Relaxed point defects in Y4Si3 (I-43d)

Each is one defect in a periodic cell, named by the atoms that it adds and removes. Nearby atoms may have rearranged, and its site needn't be the most stable one. Unless it was free, the lattice is the bulk crystal's, which may come from another functional.

One interstitial Be atom (BeSi30Y40), relaxed in r2SCAN with the lattice free:
71
Lattice="-0.0012 -8.7758 0 -0.0011 -8.7758 8.8553 -21.923 21.9366 -22.1382" pbc="T T T"
Y -21.36 13.726 -21.548
Y -19.279 16.007 -19.161
Y -21.402 12.596 -18.298
Si -19.764 9.953 -17.78
Y -18.149 12.567 -17.253
Si -17.57 15.352 -16.636
Y -20.357 7.148 -16.015
Si -20.898 13.152 -15.51
Y -20.331 10.391 -14.97
Si -17.571 10.964 -14.522
Y -16.925 8.271 -14.11
Y -18.216 13.657 -14.11
Si -15.541 5.581 -13.229
Si -19.602 7.571 -13.229
Y -12.687 4.975 -12.668
Y -13.782 8.202 -12.693
Be -17.571 6.576 -12.201
Si -13.208 10.966 -12.186
Y -19.168 10.443 -11.724
Y -15.973 11.485 -11.724
Si -18.554 4.536 -11.18
Si -16.588 8.616 -11.18
Y -10.399 7.165 -10.483
Y -15.862 5.92 -10.306
Si -13.14 6.57 -9.919
Y -12.593 3.793 -9.418
Y -13.739 9.332 -9.443
Si -10.988 1.11 -8.855
Si -15.378 3.199 -8.925
Y -16.994 0.585 -8.397
Y -8.215 0.571 -8.269
Y -9.37 3.81 -8.267
Si -8.8 6.577 -7.74
Y -11.562 -1.62 -7.216
Y -14.785 6.004 -7.16
Si -14.244 0 -6.655
Si -12.156 4.392 -6.601
Y -11.574 1.611 -6.062
Y -14.812 2.761 -6.114
Y -6.039 2.772 -6.056
Si -8.809 2.191 -5.53
Y -9.412 -3.82 -4.993
Y -8.233 -0.584 -5.005
Si -6.619 -3.295 -4.425
Si -11.013 -1.105 -4.416
Y -3.849 -3.819 -3.839
Y -5.003 -0.58 -3.841
Si -4.418 2.19 -3.312
Y -7.189 -6.008 -2.789
Y -10.428 1.615 -2.801
Si -9.91 -4.393 -2.204
Si -7.71 -0.006 -2.211
Y -7.179 -2.78 -1.628
Y -1.644 -1.62 -1.634
Si -4.409 -2.2 -1.103
Y -4.986 -8.201 -0.577
Y -3.808 -4.965 -0.566
Si -2.206 -7.679 0.012
Si -6.6 -5.49 0.003
Y -0.531 -4.984 0.615
Si -0.009 -2.199 1.097
Y -6.03 -2.777 1.638
Y -2.79 -1.624 1.627
Si -5.51 -8.779 2.217
Si -3.309 -4.392 2.224
Y -2.82 -7.174 2.8
Si -0.078 -6.579 3.364
Y -0.627 -12.578 3.865
Si -2.232 -9.894 4.427
Y -1.657 -7.165 6.067
Si -1.064 -13.177 6.682
